Relaxed point defects in Ba3Ga3TaSi2O14 (P321)

Each is one defect in a periodic cell, named by the atoms that it adds and removes. Nearby atoms may have rearranged, and its site needn't be the most stable one. Unless it was free, the lattice is the bulk crystal's, which may come from another functional.

One interstitial Ga atom (Ba9Ga10O42Si6Ta3, charge +2, atomic moments summing to 0.7 μB), loosely relaxed in r2SCAN:
70
Lattice="8.5381 0 -5.1954 -4.269 7.3942 -5.1954 4.269 7.3942 5.1954" pbc="T T T"
Ga 5.341 5.501 -7.792
Ga 2.058 7.4 -7.806
Ga 5.432 9.307 -7.848
O 4.357 9.072 -6.365
O 5.616 6.499 -6.271
O 2.834 6.743 -6.28
Ba 2.379 10.708 -5.463
Ba 8.08 7.387 -5.31
Ta 4.343 7.491 -5.266
Ba 6.741 3.155 -5.198
Ba 2.366 4.233 -5.249
Ba -0.58 7.433 -5.221
Ba 6.646 11.486 -5.165
O 4.244 2.578 -4.162
O 7.124 0.743 -4.069
O 0.059 9.918 -4.133
O -2.899 8.143 -4.024
O 5.749 8.132 -4.049
O 8.502 9.755 -4.031
O 8.543 13.108 -4.047
O 2.955 8.412 -3.936
O 3.933 6.042 -3.805
O 0.408 3.485 -3.374
O 0.995 6.021 -3.431
O 9.484 6.113 -3.391
O 2.825 12.62 -3.417
O 9.055 3.53 -3.328
O 6.996 5.186 -3.344
O -1.476 5.323 -3.282
O 5.334 13.349 -3.289
O 4.709 10.74 -3.214
Ga 2.356 7.031 -2.786
Si 0.005 4.926 -2.696
Si 8.517 4.97 -2.715
Si 4.26 12.267 -2.667
Ga 1.068 1.904 -2.617
Si 4.229 2.552 -2.572
Ga 5.317 5.622 -2.643
Ga 2.971 9.736 -2.586
Ga 1.158 12.83 -2.581
Ga 10.599 7.351 -2.548
Si 0.077 9.846 -2.539
Ga 5.603 8.851 -2.387
Si 8.579 9.808 -2.439
O 1.189 8.721 -1.974
O 5.225 1.387 -1.949
O 2.757 2.249 -1.903
O 4.71 3.998 -1.912
O -1.393 9.457 -1.897
O 9.107 11.254 -1.868
O 9.578 8.686 -1.774
O 0.461 11.281 -1.812
O 7.13 9.549 -1.707
O 5.657 6.97 -1.402
O -0.017 1.542 -1.196
O 11.451 6.472 -1.203
O 4.11 9.045 -1.247
O 1.422 13.981 -1.196
O 0.067 4.913 -1.108
O 8.53 5.005 -1.12
O 2.905 6.543 -1.127
O 4.173 12.324 -1.076
Ba 2.427 4.166 0.015
Ta -0.008 14.724 -0.032
Ta 4.211 7.373 0.094
Ba 8.014 7.406 0.101
Ba 2.297 10.712 0.251
O 4.408 5.761 1.088
O 5.638 8.28 1.078
O 2.875 8.182 1.21

One interstitial Ta atom (Ba9Ga9O42Si6Ta4, charge +5), loosely relaxed in r2SCAN:
70
Lattice="8.5381 0 -5.1954 -4.269 7.3942 -5.1954 4.269 7.3942 5.1954" pbc="T T T"
Ga 4.926 9.209 -7.959
Ga 2.327 7.38 -7.884
Ga 4.908 5.517 -7.592
O 4.749 3.845 -6.892
O 3.39 6.414 -6.665
O 6.001 6.876 -6.506
O 4.235 8.99 -6.302
Ba -0.34 7.369 -5.75
Ba 6.77 3.203 -5.195
Ba 2.411 10.633 -5.218
Ba 6.636 11.534 -5.227
Ba 2.5 4.16 -5.12
Ta 4.259 7.489 -5.063
Ba 8.107 7.46 -4.593
O 4.415 2.441 -4.239
O 4.485 5.75 -4.229
O 2.7 8.006 -4.138
O -0.002 9.733 -4.127
O 8.578 13.161 -4.102
O 8.45 10.005 -4.015
O -2.44 7.911 -3.917
O 5.603 8.214 -3.948
O 7.761 0.94 -3.799
O 9.016 3.477 -3.426
O 4.806 10.891 -3.391
O 2.858 12.625 -3.353
O 7.139 5.269 -3.301
O 5.328 13.531 -3.276
O 0.539 3.647 -3.206
O 9.709 5.919 -3.229
O 0.501 6.439 -3.201
O -1.63 5.369 -3.105
Ga 1.175 1.922 -2.652
Si 4.432 2.476 -2.651
Si 4.351 12.299 -2.707
Ga 1.152 12.812 -2.679
Si 8.592 4.87 -2.646
Si -0.071 4.982 -2.556
Ga 5.413 5.526 -2.645
Ta -1.244 7.402 -2.574
Ga 10.606 7.405 -2.586
Si -0.102 9.892 -2.556
Ga 5.233 9.309 -2.497
Ga 2.203 7.644 -2.397
Si 8.426 9.879 -2.422
O 5.534 1.39 -2.026
O 2.942 2.076 -2.043
O -1.64 9.408 -2.031
O 4.812 3.909 -1.944
O 9.344 8.603 -1.919
O 0.459 11.238 -1.882
O 0.554 8.503 -1.848
O 6.927 9.608 -1.772
O 3.712 8.85 -1.507
O 5.541 6.744 -1.279
O 1.485 13.909 -1.253
O 2.751 6.448 -1.155
O 0.301 1.616 -1.063
O 8.538 4.841 -1.059
O 11.421 6.722 -1.085
O 4.354 12.229 -1.105
O -0.057 5.125 -0.98
Ba 2.409 4.102 -0.082
Ta 0.12 14.664 -0.149
Ta 4.148 7.344 -0.018
Ba 7.859 7.376 0.007
Ba 2.364 10.719 0.137
O 5.476 8.44 0.94
O 4.289 5.803 1.14
O 2.755 8.206 1.131

One interstitial Ta atom (Ba9Ga9O42Si6Ta4, charge +4, atomic moments summing to 0.8 μB), loosely relaxed in r2SCAN:
70
Lattice="8.5381 0 -5.1954 -4.269 7.3942 -5.1954 4.269 7.3942 5.1954" pbc="T T T"
Ga 4.96 9.214 -7.97
Ga 2.29 7.381 -7.871
Ga 4.938 5.519 -7.605
O 4.721 3.844 -6.904
O 3.327 6.402 -6.66
O 5.933 6.796 -6.549
O 4.244 8.991 -6.318
Ba -0.377 7.353 -5.683
Ba 6.645 11.544 -5.251
Ba 6.751 3.219 -5.196
Ba 2.423 10.607 -5.214
Ba 2.492 4.17 -5.128
Ta 4.286 7.461 -5.115
Ba 8.089 7.462 -4.664
O 4.397 2.434 -4.207
O 4.471 5.737 -4.215
O 2.744 8.004 -4.154
O 0.025 9.755 -4.132
O 8.578 13.155 -4.108
O 5.613 8.202 -3.968
O 8.443 9.995 -4.022
O -2.539 8.002 -3.87
O 7.675 0.95 -3.811
O 8.977 3.489 -3.419
O 4.808 10.893 -3.401
O 2.849 12.623 -3.361
O 7.127 5.297 -3.305
O 5.308 13.53 -3.299
O 0.567 3.626 -3.22
O 9.698 5.935 -3.235
O 0.605 6.395 -3.177
O -1.584 5.32 -3.137
Si 8.577 4.889 -2.652
Si 4.343 12.302 -2.718
Ga 1.153 12.831 -2.666
Ga 1.173 1.916 -2.637
Si 4.417 2.466 -2.618
Si -0.042 4.965 -2.564
Ga 5.404 5.527 -2.638
Ta -1.185 7.398 -2.577
Ga 10.604 7.411 -2.579
Si -0.077 9.905 -2.556
Ga 5.236 9.297 -2.525
Ga 2.217 7.608 -2.423
Si 8.419 9.875 -2.43
O 5.498 1.373 -1.981
O 2.929 2.08 -2.003
O -1.604 9.48 -2.028
O 4.818 3.905 -1.928
O 0.629 8.538 -1.869
O 9.35 8.617 -1.912
O 0.49 11.255 -1.878
O 6.922 9.594 -1.779
O 3.738 8.839 -1.508
O 5.554 6.733 -1.264
O 1.47 13.946 -1.251
O 0.27 1.636 -1.063
O 8.528 4.864 -1.063
O 2.774 6.441 -1.147
O 11.423 6.735 -1.078
O 4.344 12.228 -1.117
O -0.038 5.083 -0.982
Ba 2.401 4.098 -0.051
Ta 0.113 14.698 -0.106
Ta 4.154 7.342 -0.013
Ba 7.866 7.38 0.009
Ba 2.367 10.71 0.132
O 5.494 8.416 0.961
O 2.767 8.21 1.139
O 4.283 5.803 1.151

One interstitial Si atom (Ba9Ga9O42Si7Ta3, charge +4), loosely relaxed in r2SCAN:
70
Lattice="8.5381 0 -5.1954 -4.269 7.3942 -5.1954 4.269 7.3942 5.1954" pbc="T T T"
Ga 4.567 9.217 -8.132
Ga 2.221 7.331 -7.888
Ga 4.93 5.388 -7.662
O 3.322 6.43 -6.688
O 5.912 6.812 -6.669
O 4.263 9.017 -6.379
Ba -0.402 7.447 -5.538
Ba 6.649 3.276 -5.297
Ba 6.652 11.457 -5.342
Ta 4.323 7.432 -5.178
Ba 2.446 10.634 -5.242
Ba 2.462 4.133 -5.135
Ba 8.297 7.446 -4.966
O 4.371 2.411 -4.198
O 4.508 5.75 -4.24
O 2.804 7.99 -4.175
O 5.702 8.219 -4.125
O 0.1 9.774 -4.133
O 8.54 13.19 -4.125
O 8.479 9.968 -4.016
O 7.505 0.943 -3.92
O -2.654 8.067 -3.823
O 9.054 3.522 -3.431
O 7.149 5.322 -3.389
O 4.901 10.9 -3.381
O 5.297 13.504 -3.384
O 9.698 5.995 -3.286
O 2.849 12.517 -3.321
O 0.611 3.906 -3.188
O -0.434 6.656 -2.947
O -1.886 4.551 -2.816
Si 8.585 4.94 -2.71
Ga 5.458 5.528 -2.658
Si 4.372 12.297 -2.711
Ga 1.151 2.127 -2.63
Si 4.406 2.469 -2.614
Ga 10.637 7.452 -2.639
Si -1.721 7.617 -2.56
Ga 5.426 9.281 -2.642
Ga 1.16 12.776 -2.624
Si 0.141 9.801 -2.55
Si -0.373 4.991 -2.416
Si 8.455 9.831 -2.43
Ga 2.633 7.898 -2.348
O 5.457 1.338 -1.977
O 2.912 2.16 -1.965
O 4.887 3.897 -1.959
O 9.533 8.718 -1.857
O -1.255 9.061 -1.927
O 0.288 11.294 -1.896
O 1.254 8.913 -1.775
O 7.017 9.368 -1.771
O 8.708 11.241 -1.634
O 4.035 8.886 -1.496
O 2.896 6.527 -1.192
O 5.632 6.657 -1.221
O 11.449 6.662 -1.179
O 1.505 13.903 -1.211
O 0.231 1.619 -1.11
O 8.535 4.895 -1.12
O 4.4 12.323 -1.112
O -0.001 5.028 -0.88
Ba 2.469 4.189 -0.059
Ta 4.288 7.369 0.028
Ba 7.922 7.373 -0.018
Ba 2.394 10.706 0.048
O 5.518 8.551 0.994
O 2.801 8.213 1.065
O 4.358 5.857 1.185
Ta 4.357 7.273 5.007

O in place of one Ba atom (Ba8Ga9O43Si6Ta3, charge +2, atomic moments summing to 1.7 μB), loosely relaxed in r2SCAN:
69
Lattice="8.5381 0 -5.1954 -4.269 7.3942 -5.1954 4.269 7.3942 5.1954" pbc="T T T"
Ta 4.348 7.526 -10.19
Ga 5.421 5.496 -7.778
Ga 2.011 7.438 -7.68
Ga 5.392 9.359 -7.68
O 7.048 9.693 -6.91
O 2.968 6.54 -6.438
O 5.706 6.676 -6.408
O 4.18 9.027 -6.385
O -1.056 6.538 -5.927
Ba 6.699 3.246 -5.17
Ba 2.485 4.218 -5.216
Ba 7.999 7.347 -5.154
Ta 4.288 7.429 -5.208
Ba 2.34 10.585 -5.248
Ba 6.738 11.595 -5.013
O 4.305 2.465 -4.163
O 7.087 0.672 -4.085
O 4.332 5.804 -4.097
O 2.87 8.213 -4.073
O 8.62 9.793 -4.056
O -0.098 10.023 -4.05
O 8.693 13.156 -4.139
O 5.638 8.334 -4.047
O -2.844 8.235 -3.901
O 1.005 5.914 -3.478
O 0.462 3.369 -3.432
O -1.53 5.024 -3.393
O 2.647 12.62 -3.351
O 9.073 3.522 -3.312
O 7.131 5.236 -3.288
O 5.144 13.572 -3.304
O 9.612 6.086 -3.219
O 4.807 11.005 -2.881
Si -0.025 4.837 -2.804
Ga 1.914 7.342 -2.802
Si 4.127 12.451 -2.75
Si 4.271 2.487 -2.559
Si 8.606 4.939 -2.61
Ga 5.393 5.504 -2.643
Ga 5.438 9.2 -2.456
Si 8.655 9.8 -2.456
Si -0.038 9.923 -2.402
O 2.751 2.233 -2.03
O 0.547 11.371 -1.952
O 5.307 1.431 -1.858
O 4.746 3.93 -1.904
O 0.915 8.699 -1.943
O 9.699 8.682 -1.788
O 7.171 9.481 -1.81
O 9.06 11.276 -1.84
O 2.779 6.635 -1.315
O 5.632 6.728 -1.312
O -0.04 4.907 -1.199
O 0.13 1.608 -1.064
O 8.621 4.916 -1.005
O 3.926 12.712 -1.036
O 4.459 9.039 -0.917
O 1.928 13.781 -0.922
Ba 2.259 4.082 -0.176
Ta 4.118 7.255 -0.125
Ba 7.853 7.424 -0.014
Ba 2.399 10.502 -0.002
O 4.166 5.54 0.844
O 2.867 8.148 1.098
O 5.493 7.621 1.57
Ga 5.102 5.739 2.425
Ga 5.337 9.181 2.548
Ga 2.256 7.362 2.626
O 3.629 6.504 3.645

O in place of one Ba atom (Ba8Ga9O43Si6Ta3, charge -2), loosely relaxed in r2SCAN:
69
Lattice="8.5381 0 -5.1954 -4.269 7.3942 -5.1954 4.269 7.3942 5.1954" pbc="T T T"
Ga 2.051 7.403 -7.813
Ga 5.457 9.361 -7.825
Ga 5.19 5.436 -7.739
O 3.067 6.579 -6.536
O 5.771 6.624 -6.469
O 4.357 9.052 -6.418
Ba 8.098 7.406 -5.398
Ta 4.363 7.428 -5.283
Ba 2.418 10.579 -5.332
Ba 6.573 3.197 -5.24
Ba 2.339 4.276 -5.155
Ba 6.725 11.677 -5.245
O 8.759 13.193 -4.193
O 7.152 0.761 -4.081
O 4.236 2.424 -4.138
O 4.292 5.823 -4.098
O 5.815 8.134 -4.127
O -2.904 8.374 -4.122
O 3.11 8.359 -4.105
O 8.454 9.891 -4.07
O 0.153 10.174 -4.078
O 1.453 6.306 -3.551
O 4.796 10.876 -3.513
O 2.762 12.55 -3.392
O 0.597 3.536 -3.264
O 9.181 3.625 -3.295
O 7.03 5.121 -3.338
O 9.408 6.25 -3.321
O 5.225 13.454 -3.34
O 0.002 6.215 -3.248
O -1.788 4.438 -2.832
Si 4.259 12.252 -2.752
Si 8.541 5.008 -2.698
Ga 5.28 9.231 -2.739
Ga 5.341 5.5 -2.648
Ga 10.589 7.497 -2.554
Ga 2.348 7.686 -2.563
Si 4.247 2.428 -2.536
Si -0.219 4.724 -2.512
Si 8.367 9.868 -2.477
Si 0.086 10.002 -2.517
O 5.339 1.389 -1.909
O 2.761 2.165 -1.931
O 4.7 3.9 -1.926
O 1.101 8.886 -1.872
O -1.396 9.652 -1.892
O 9.452 8.81 -1.817
O 6.904 9.454 -1.842
O 8.622 11.342 -1.788
O 0.508 11.417 -1.739
O 3.972 8.795 -1.51
O -0.152 1.713 -1.219
O 5.597 6.575 -1.198
O 11.398 6.629 -1.179
O 4.279 12.055 -1.182
O 8.524 5.013 -1.1
O 2.718 6.574 -1.093
O 0.038 4.833 -0.943
Ba 2.446 4.076 -0.082
Ta 0.09 0.094 -0.043
Ta 4.174 7.338 -0.023
Ba 7.89 7.406 0.004
Ba 2.426 10.63 0.017
O 5.557 8.339 0.967
O 4.229 5.801 1.134
O 2.862 8.248 1.182
Ga 5.364 5.544 2.562
Ga 5.346 9.158 2.609
O 5.572 6.962 3.669

O in place of one Ba atom (Ba8Ga9O43Si6Ta3, charge -4), loosely relaxed in r2SCAN:
69
Lattice="8.5381 0 -5.1954 -4.269 7.3942 -5.1954 4.269 7.3942 5.1954" pbc="T T T"
Ga 2.089 7.385 -7.767
Ga 5.104 5.598 -7.661
Ga 5.348 9.253 -7.743
O 3.37 6.385 -6.893
O 5.742 6.679 -6.292
O 4.211 9.022 -6.339
Ba 8.016 7.397 -5.339
Ba 6.593 3.114 -5.21
Ba 2.233 4.398 -5.195
Ba 2.332 10.446 -5.184
Ba 6.675 11.6 -5.206
Ta 4.219 7.412 -5.121
O 2.242 7.283 -4.907
O 8.645 13.043 -4.199
O 7.088 0.699 -4.122
O 4.17 2.5 -4.119
O 5.832 8.125 -4.084
O 8.468 9.848 -4.078
O -0.084 10.115 -4.149
O 4.284 5.744 -4.043
O -2.978 8.156 -3.96
O 3.534 8.592 -3.471
O 4.85 10.976 -3.391
O 2.707 12.519 -3.43
O 0.362 3.42 -3.305
O 9.104 3.506 -3.308
O 7.009 5.075 -3.326
O 9.422 6.107 -3.345
O 5.109 13.561 -3.287
O -1.669 5.041 -3.095
O 0.917 5.92 -3.113
Ga 2.048 7.435 -2.971
Si 8.509 4.906 -2.69
Ga 5.175 9.225 -2.676
Si 4.19 12.324 -2.714
Si -0.141 4.831 -2.576
Ga 5.348 5.517 -2.596
Ga 10.572 7.396 -2.577
Si -0.042 9.925 -2.581
Si 4.23 2.479 -2.518
Si 8.404 9.848 -2.478
O 0.94 8.718 -2.088
O 5.34 1.421 -1.955
O 2.731 2.268 -1.902
O 4.716 3.919 -1.851
O -1.498 9.628 -1.855
O 6.915 9.574 -1.864
O 9.404 8.683 -1.84
O 0.484 11.314 -1.846
O 8.915 11.254 -1.805
O 2.845 6.748 -1.311
O 1.327 14.059 -1.329
O -0.083 1.589 -1.172
O 11.378 6.538 -1.203
O 5.602 6.65 -1.196
O 8.484 4.928 -1.093
O 4.145 12.214 -1.138
O -0.094 4.766 -0.967
O 4.352 9.161 -0.956
Ba 2.392 4.244 -0.104
Ta 4.137 7.474 -0.067
Ba 7.859 7.415 0.029
Ta 0.079 14.733 -0.014
Ba 2.335 10.747 0.079
O 4.125 5.818 1.114
O 5.609 8.062 1.239
O 2.754 8.225 1.154
Ga 5.286 5.533 2.493
Ga 5.324 9.213 2.614

O in place of one Ba atom (Ba8Ga9O43Si6Ta3, charge +1, atomic moments summing to 0.9 μB), loosely relaxed in r2SCAN:
69
Lattice="8.5381 0 -5.1954 -4.269 7.3942 -5.1954 4.269 7.3942 5.1954" pbc="T T T"
Ta 4.39 7.468 -10.2
Ga 5.413 5.49 -7.749
Ga 2.029 7.432 -7.711
Ga 5.408 9.348 -7.687
O 7.063 9.688 -6.929
O 2.954 6.557 -6.419
O 5.711 6.671 -6.383
O 4.196 9.035 -6.378
O -1.089 6.565 -6.097
Ba 6.745 3.198 -5.177
Ba 2.454 4.216 -5.203
Ta 4.288 7.435 -5.202
Ba 8.008 7.361 -5.171
Ba 2.31 10.559 -5.224
Ba 6.731 11.585 -5.052
O 4.318 2.492 -4.177
O 7.113 0.654 -4.108
O 4.319 5.801 -4.095
O -0.086 9.988 -4.071
O 8.624 13.144 -4.05
O 2.891 8.21 -4.041
O 5.653 8.323 -4.043
O 8.603 9.8 -4.031
O -2.843 8.196 -3.88
O 1.004 5.919 -3.451
O 0.46 3.378 -3.415
O -1.531 5.025 -3.352
O 2.674 12.603 -3.421
O 9.071 3.514 -3.314
O 7.12 5.23 -3.304
O 5.161 13.558 -3.317
O 9.597 6.086 -3.24
O 4.826 10.995 -2.922
Si -0.023 4.839 -2.774
Ga 1.913 7.352 -2.773
Si 4.132 12.438 -2.764
Si 4.288 2.505 -2.573
Si 8.597 4.936 -2.627
Ga 5.392 5.526 -2.646
Ga 5.429 9.192 -2.455
Si -0.024 9.924 -2.456
Si 8.64 9.8 -2.431
O 2.771 2.27 -2.035
O 5.34 1.448 -1.904
O 4.762 3.946 -1.905
O 0.931 8.71 -1.92
O 0.555 11.361 -1.926
O 9.677 8.671 -1.777
O 7.156 9.484 -1.788
O 9.064 11.264 -1.803
O 2.78 6.638 -1.285
O 5.619 6.778 -1.338
O -0.016 4.899 -1.168
O 0.154 1.586 -1.063
O 3.883 12.681 -1.082
O 8.6 4.925 -1.024
O 1.811 13.753 -1.013
O 4.433 9.07 -0.919
Ba 2.311 4.07 -0.135
Ta 4.12 7.288 -0.094
Ba 7.847 7.426 0.011
Ba 2.364 10.536 0.008
O 4.198 5.586 0.882
O 2.853 8.166 1.118
O 5.513 7.677 1.527
Ga 5.16 5.722 2.468
Ga 2.239 7.354 2.636
Ga 5.357 9.193 2.562
O 3.563 6.487 3.669

O in place of one Ba atom (Ba8Ga9O43Si6Ta3, charge -1, atomic moments summing to 0.9 μB), loosely relaxed in r2SCAN:
69
Lattice="8.5381 0 -5.1954 -4.269 7.3942 -5.1954 4.269 7.3942 5.1954" pbc="T T T"
Ga 2.043 7.399 -7.801
Ga 5.442 9.367 -7.837
Ga 5.162 5.456 -7.748
O 3.076 6.53 -6.56
O 5.777 6.615 -6.468
O 4.339 9.031 -6.435
Ba 8.086 7.427 -5.354
Ta 4.363 7.414 -5.305
Ba 2.425 10.596 -5.346
Ba 6.702 11.695 -5.254
Ba 6.554 3.18 -5.183
Ba 2.372 4.196 -5.166
O 3.041 8.317 -4.164
O 8.755 13.197 -4.217
O 7.144 0.765 -4.072
O 4.23 2.39 -4.126
O 4.264 5.816 -4.106
O 5.783 8.131 -4.127
O -2.895 8.352 -4.119
O 8.448 9.895 -4.078
O 0.138 10.179 -4.085
O 4.793 10.888 -3.48
O 7.025 5.163 -3.356
O 1.431 6.317 -3.442
O 2.76 12.552 -3.358
O 0.626 3.506 -3.254
O 9.124 3.603 -3.335
O 9.434 6.218 -3.346
O 5.218 13.465 -3.345
O 0.147 6.23 -3.064
O -1.784 4.508 -2.935
Si 8.533 5.001 -2.718
Ga 5.328 5.497 -2.662
Ga 5.322 9.253 -2.745
Si 4.263 12.271 -2.723
Ga 10.589 7.484 -2.572
Si 4.252 2.415 -2.521
Si -0.25 4.605 -2.49
Ga 2.492 7.873 -2.484
Si 8.394 9.863 -2.485
Si 0.063 10.028 -2.522
O 5.349 1.387 -1.885
O 2.77 2.16 -1.909
O 4.708 3.895 -1.933
O 1.089 8.917 -1.869
O -1.414 9.669 -1.892
O 9.464 8.796 -1.829
O 6.926 9.463 -1.838
O 8.669 11.328 -1.786
O 0.487 11.443 -1.745
O 3.974 8.818 -1.539
O -0.155 1.746 -1.204
O 2.735 6.567 -1.168
O 5.58 6.586 -1.216
O 11.409 6.637 -1.192
O 8.527 5.001 -1.12
O 4.3 12.093 -1.148
O -0.018 4.83 -0.944
Ba 2.423 4.061 -0.086
Ta 0.06 0.115 -0.031
Ta 4.185 7.313 -0.007
Ba 7.904 7.382 -0.024
Ba 2.412 10.62 -0.007
O 5.548 8.334 0.947
O 4.224 5.792 1.135
O 2.831 8.222 1.133
Ga 5.363 5.568 2.576
Ga 5.385 9.05 2.656
O 5.561 7.044 3.616

O in place of one Ba atom (Ba8Ga9O43Si6Ta3, charge -3, atomic moments summing to 0.9 μB), loosely relaxed in r2SCAN:
69
Lattice="8.5381 0 -5.1954 -4.269 7.3942 -5.1954 4.269 7.3942 5.1954" pbc="T T T"
Ga 2.067 7.377 -7.82
Ga 5.35 9.289 -7.768
Ga 5.122 5.566 -7.66
O 3.258 6.415 -6.779
O 5.718 6.631 -6.268
O 4.26 9.038 -6.329
Ba 8.018 7.402 -5.31
Ba 6.63 3.129 -5.241
Ba 2.272 4.276 -5.203
Ta 4.245 7.427 -5.151
Ba 2.339 10.453 -5.235
Ba 6.667 11.618 -5.214
O 2.236 7.559 -4.886
O 7.094 0.731 -4.122
O 4.187 2.494 -4.144
O 5.803 8.135 -4.07
O 8.472 9.86 -4.069
O -0.037 10.109 -4.119
O 8.605 13.082 -4.143
O 4.19 5.787 -4.02
O -2.969 8.177 -3.97
O 3.446 8.496 -3.494
O 6.99 5.118 -3.359
O 4.814 10.916 -3.418
O 2.716 12.503 -3.412
O 0.396 3.445 -3.323
O 9.077 3.528 -3.323
O 9.416 6.128 -3.334
O 5.147 13.497 -3.337
O 0.888 5.97 -3.23
O -1.669 5.005 -3.079
Ga 2.009 7.395 -2.828
Si 8.485 4.93 -2.702
Ga 5.224 9.229 -2.657
Si 4.207 12.289 -2.727
Si -0.117 4.855 -2.608
Ga 5.319 5.512 -2.617
Ga 10.582 7.402 -2.567
Si -0.032 9.924 -2.552
Si 4.232 2.465 -2.541
Si 8.421 9.849 -2.472
O 5.308 1.382 -1.973
O 0.953 8.732 -2.011
O 2.732 2.278 -1.926
O 4.733 3.902 -1.875
O 6.934 9.542 -1.855
O -1.498 9.621 -1.856
O 9.432 8.703 -1.834
O 0.479 11.314 -1.811
O 8.878 11.267 -1.783
O 1.332 14.044 -1.308
O -0.072 1.597 -1.18
O 11.387 6.546 -1.194
O 5.584 6.637 -1.21
O 2.804 6.689 -1.247
O 4.21 12.179 -1.151
O 8.453 4.937 -1.107
O -0.027 4.834 -1.003
O 4.319 9.116 -1.022
Ba 2.401 4.194 -0.084
Ta 4.151 7.444 -0.048
Ba 7.856 7.4 0.024
Ta 0.085 14.749 -0.015
Ba 2.37 10.728 0.067
O 4.158 5.806 1.122
O 5.602 8.097 1.21
O 2.767 8.215 1.153
Ga 5.299 5.508 2.518
Ga 5.326 9.23 2.606

O in place of one Ga atom (Ba9Ga8O43Si6Ta3, charge +1), loosely relaxed in r2SCAN:
69
Lattice="8.5381 0 -5.1954 -4.269 7.3942 -5.1954 4.269 7.3942 5.1954" pbc="T T T"
Ta 4.241 7.408 -10.354
Ga 5.346 5.418 -7.857
Ga 5.304 9.295 -7.767
Ga 2.058 7.408 -7.735
O 0.98 8.722 -6.951
O 6.977 9.649 -7.042
O 5.73 6.558 -6.443
O 2.865 6.6 -6.289
O 4.233 8.939 -6.307
Ta 4.411 7.232 -5.288
Ba 8.068 7.433 -5.274
Ba 6.663 3.234 -5.174
Ba 2.366 4.135 -5.173
Ba 6.667 11.607 -5.196
Ba -0.558 7.386 -5.066
Ba 2.42 10.566 -5.149
O 4.346 5.661 -4.129
O 8.49 9.879 -4.1
O 7.109 0.809 -3.985
O 4.259 2.422 -4.031
O 5.562 8.122 -3.985
O -2.908 8.157 -3.962
O 0.009 9.918 -4.032
O 8.492 13.167 -4.036
O 2.766 7.931 -3.763
O 0.98 5.822 -3.585
O 8.982 3.489 -3.359
O 7.044 5.253 -3.355
O 9.533 6.049 -3.353
O 0.403 3.337 -3.349
O -1.515 5.109 -3.343
O 4.75 10.885 -3.331
O 2.755 12.583 -3.338
O 5.239 13.473 -3.3
Si 0 4.822 -2.752
Si 8.513 4.926 -2.703
O 2.232 7.303 -2.683
Si 4.241 12.319 -2.671
Ga 5.358 5.522 -2.601
Ga 5.372 9.286 -2.594
Ga 1.081 12.948 -2.567
Si 8.525 9.847 -2.512
Ga 1.125 1.905 -2.431
Si 4.28 2.474 -2.438
Si -0.038 9.944 -2.428
O 3.117 6.688 -1.902
O 9.565 8.719 -1.911
O 4.802 3.913 -1.818
O 7.061 9.508 -1.838
O 8.988 11.274 -1.828
O 0.358 11.43 -1.809
O 2.796 2.253 -1.749
O 0.946 8.923 -1.661
O 0.089 4.927 -1.157
O 11.401 6.616 -1.17
O 1.385 14.115 -1.192
O -0.058 1.648 -1.089
O 8.503 4.911 -1.107
O 5.628 6.605 -1.141
O 4.335 9.03 -1.103
O 4.225 12.311 -1.082
Ba 2.372 10.557 -0.071
Ba 8.091 7.378 -0.023
Ba 2.446 4.223 0.078
Ta 4.492 7.528 0.137
O 2.833 8.073 1.001
O 4.27 5.844 1.158
O 5.779 8.194 1.301
Ga 2.105 7.375 2.554

O in place of one Ga atom (Ba9Ga8O43Si6Ta3, charge -1), loosely relaxed in r2SCAN:
69
Lattice="8.5381 0 -5.1954 -4.269 7.3942 -5.1954 4.269 7.3942 5.1954" pbc="T T T"
Ga 2.143 7.349 -7.798
Ga 5.333 5.615 -7.739
Ga 5.375 9.18 -7.727
O 0.958 8.604 -7.055
O 4.869 3.908 -7.047
O 6.985 9.795 -7.034
O 3.202 6.323 -6.708
O 5.773 6.988 -6.622
O 4.114 9.031 -6.427
Ba 8.027 7.454 -5.252
Ba 2.467 4.196 -5.156
Ta 4.18 7.429 -5.23
Ba 6.7 11.689 -5.161
Ba 6.653 3.151 -5.063
Ba 2.413 10.564 -5.143
Ba -0.316 7.445 -4.887
O 2.583 7.97 -4.551
O 4.42 5.696 -4.241
O 8.791 13.169 -4.195
O 4.21 2.351 -4.099
O -2.794 8.335 -4.132
O 8.469 9.907 -4.061
O 7.223 0.741 -4.044
O 5.522 8.23 -4.016
O 0.064 9.953 -3.968
O 5.232 13.507 -3.387
O 0.448 3.389 -3.337
O 8.959 3.45 -3.288
O 7.054 5.24 -3.327
O 9.539 6.022 -3.322
O 4.776 10.941 -3.286
O 2.775 12.611 -3.32
O -1.369 5.278 -3.234
O 1.331 5.71 -3.019
Si 8.518 4.898 -2.671
Ga 5.323 5.489 -2.669
Si 4.268 12.382 -2.668
Ga 10.606 7.379 -2.605
Ga 5.347 9.311 -2.572
Ga 1.113 1.782 -2.549
Si 4.27 2.391 -2.502
Si -0.007 4.734 -2.528
Si 8.538 9.894 -2.475
Si 0.01 10.017 -2.357
O 1.746 6.737 -2.033
O 4.869 3.813 -1.932
O 9.482 8.687 -1.86
O 2.78 2.209 -1.832
O 7.04 9.634 -1.809
O 0.42 11.523 -1.783
O 0.943 9.005 -1.568
O 1.502 14.282 -1.356
O 2.878 6.213 -1.293
O 5.558 6.621 -1.255
O -0.105 1.665 -1.201
O 11.525 6.604 -1.238
O 4.195 8.996 -1.185
O 8.519 4.949 -1.071
O 4.318 12.434 -1.068
O -0.041 4.755 -0.949
Ta 0.105 0.046 -0.037
Ta 4.202 7.414 -0.041
Ba 7.884 7.356 -0.036
Ba 2.345 10.646 0.005
Ba 2.384 4.021 0.181
O 2.73 8.121 1.037
O 4.258 5.796 1.096
O 5.575 8.159 1.124
Ga 5.344 5.634 2.57
